Relaxed point defects in Co14Ni (P42/mnm)

Each is one defect in a periodic cell, named by the atoms that it adds and removes. Nearby atoms may have rearranged, and its site needn't be the most stable one. Unless it was free, the lattice is the bulk crystal's, which may come from another functional.

One interstitial O atom (Co84Ni6O, net moment 160.1 μB), relaxed in r2SCAN with the lattice free:
91
Lattice="8.5593 -0.0197 0.0158 -0.0197 8.5499 0.0242 0.0249 0.0383 13.5091" pbc="T T T"
Co 1.134 3.935 0.017
Co 2.208 8.009 0.037
Ni 8.505 8.509 0.07
Co 1.526 1.557 1.135
Co 2.712 5.846 1.121
Co 7.212 6.729 1.148
O 5.633 7.802 1.139
Co 5.84 2.729 1.15
Co 3.688 2.048 2.235
Ni 4.278 4.303 2.247
Co 7.751 0.879 2.305
Co 8.246 3.138 2.264
Co 2.023 3.739 2.267
Co 6.544 4.794 2.331
Co 0.363 5.432 2.293
Co 4.829 6.551 2.324
Co 0.809 7.717 2.271
Co 3.074 8.274 2.34
Co 5.397 0.479 2.545
Co 1.571 1.605 3.382
Co 5.811 2.758 3.432
Co 2.73 5.852 3.393
Co 7.026 6.99 3.423
Ni 0.028 0.035 4.482
Co 3.976 1.181 4.535
Co 8.002 2.28 4.529
Co 3.44 3.454 4.5
Co 1.155 3.992 4.518
Co 7.428 4.61 4.55
Co 5.124 5.14 4.506
Co 0.576 6.324 4.546
Co 6.348 0.587 4.628
Co 4.595 7.428 4.559
Co 2.258 8.013 4.554
Co 1.554 1.572 5.644
Co 2.739 5.84 5.631
Co 5.841 2.749 5.657
Co 7.029 7.018 5.676
Ni 4.283 4.288 6.746
Co 5.422 0.341 6.783
Co 7.751 0.851 6.781
Co 3.703 2.038 6.775
Co 8.252 3.134 6.782
Co 2.024 3.731 6.76
Co 6.545 4.85 6.776
Co 0.324 5.439 6.775
Co 4.861 6.542 6.78
Co 0.836 7.737 6.779
Co 3.131 8.246 6.783
Co 1.558 1.574 7.878
Co 5.827 2.748 7.909
Co 2.742 5.839 7.888
Co 7.016 7.009 7.897
Co 6.324 0.573 8.989
Co 3.979 1.163 9.007
Co 7.994 2.264 9.023
Co 3.434 3.45 8.998
Co 1.152 3.98 9.004
Co 7.42 4.592 9.025
Co 5.132 5.113 8.979
Co 0.58 6.319 8.998
Co 4.577 7.424 9.005
Co 2.246 8.013 9.009
Ni 8.553 8.554 9.046
Co 1.551 1.569 10.135
Co 5.841 2.73 10.138
Co 2.718 5.834 10.115
Co 7.015 7.002 10.142
Co 5.42 0.34 11.193
Co 3.689 2.029 11.233
Ni 4.28 4.278 11.234
Co 0.31 5.44 11.227
Co 4.869 6.51 11.165
Co 7.723 0.838 11.288
Co 8.256 3.126 11.269
Co 2.013 3.727 11.259
Co 6.544 4.834 11.271
Co 0.83 7.747 11.281
Co 3.119 8.228 11.253
Co 1.53 1.552 12.372
Co 5.809 2.754 12.405
Co 2.743 5.82 12.373
Co 7.042 7.008 12.364
Co 4.46 7.401 13.229
Co 6.287 0.635 13.4
Co 0.634 6.304 13.439
Co 3.922 1.22 13.458
Co 7.996 2.258 13.512
Co 3.435 3.488 13.508
Co 7.436 4.597 13.505
Co 5.139 5.103 13.484
